Relaxed crystal structures

DyZrPb (P4/nmm), relaxed in r2SCAN:
{"group": "P4/nmm", "origin": 2, "cell": {"a": 4.395, "c": 8.308}, "sites": [["Dy", "2c", 0.25, 0.25, 0.3353], ["Zr", "2a", 0.75, 0.25, 0], ["Pb", "2c", 0.25, 0.25, 0.7266]]}

NaMgPb (P4/nmm), relaxed in r2SCAN:
{"group": "P4/nmm", "origin": 2, "cell": {"a": 4.462, "c": 8.405}, "sites": [["Na", "2c", 0.25, 0.25, 0.3623], ["Mg", "2a", 0.75, 0.25, 0], ["Pb", "2c", 0.25, 0.25, 0.7554]]}

NaMgTl (P4/nmm), relaxed in r2SCAN:
{"group": "P4/nmm", "origin": 2, "cell": {"a": 4.389, "c": 8.459}, "sites": [["Na", "2c", 0.25, 0.25, 0.3645], ["Mg", "2a", 0.75, 0.25, 0], ["Tl", "2c", 0.25, 0.25, 0.749]]}

MgAuAl (P4/nmm), relaxed in r2SCAN:
{"group": "P4/nmm", "origin": 2, "cell": {"a": 3.969, "c": 7.005}, "sites": [["Mg", "2c", 0.25, 0.25, 0.366], ["Al", "2a", 0.75, 0.25, 0], ["Au", "2c", 0.25, 0.25, 0.7598]]}

LiMgGa (P4/nmm), relaxed in r2SCAN:
{"group": "P4/nmm", "origin": 2, "cell": {"a": 3.768, "c": 7.753}, "sites": [["Mg", "2c", 0.25, 0.25, 0.3785], ["Li", "2a", 0.75, 0.25, 0], ["Ga", "2c", 0.25, 0.25, 0.7497]]}

KTlPb (P4/nmm), relaxed in r2SCAN:
{"group": "P4/nmm", "origin": 2, "cell": {"a": 5.069, "c": 8.529}, "sites": [["K", "2c", 0.25, 0.25, 0.3266], ["Tl", "2a", 0.75, 0.25, 0], ["Pb", "2c", 0.25, 0.25, 0.775]]}

Mg2Hg (P4/nmm), relaxed in r2SCAN:
{"group": "P4/nmm", "origin": 2, "cell": {"a": 4.202, "c": 7.385}, "sites": [["Mg", "2c", 0.25, 0.25, 0.3503], ["Mg", "2a", 0.75, 0.25, 0], ["Hg", "2c", 0.25, 0.25, 0.7289]]}

Mg2Au (P4/nmm), relaxed in r2SCAN:
{"group": "P4/nmm", "origin": 2, "cell": {"a": 4.06, "c": 7.186}, "sites": [["Mg", "2c", 0.25, 0.25, 0.3624], ["Mg", "2a", 0.75, 0.25, 0], ["Au", "2c", 0.25, 0.25, 0.7428]]}

LiSnSb (P4/nmm), relaxed in r2SCAN:
{"group": "P4/nmm", "origin": 2, "cell": {"a": 4.644, "c": 6.761}, "sites": [["Sn", "2c", 0.25, 0.25, 0.3108], ["Li", "2a", 0.75, 0.25, 0], ["Sb", "2c", 0.25, 0.25, 0.741]]}

MgHg2 (P4/nmm), relaxed in r2SCAN:
{"group": "P4/nmm", "origin": 2, "cell": {"a": 4.316, "c": 7.313}, "sites": [["Mg", "2c", 0.25, 0.25, 0.2995], ["Hg", "2a", 0.75, 0.25, 0], ["Hg", "2c", 0.25, 0.25, 0.6767]]}

Mg2Hg (P4/nmm), relaxed in revTPSS:
{"group": "P4/nmm", "origin": 2, "cell": {"a": 4.16, "c": 7.578}, "sites": [["Mg", "2c", 0.25, 0.25, 0.3585], ["Mg", "2a", 0.75, 0.25, 0], ["Hg", "2c", 0.25, 0.25, 0.7298]]}

MgAuZn (P4/nmm), relaxed in r2SCAN:
{"group": "P4/nmm", "origin": 2, "cell": {"a": 3.775, "c": 7.455}, "sites": [["Mg", "2c", 0.25, 0.25, 0.3727], ["Zn", "2a", 0.75, 0.25, 0], ["Au", "2c", 0.25, 0.25, 0.7453]]}

MgAuGa (P4/nmm), relaxed in r2SCAN:
{"group": "P4/nmm", "origin": 2, "cell": {"a": 3.833, "c": 7.508}, "sites": [["Mg", "2c", 0.25, 0.25, 0.3762], ["Ga", "2a", 0.75, 0.25, 0], ["Au", "2c", 0.25, 0.25, 0.7419]]}
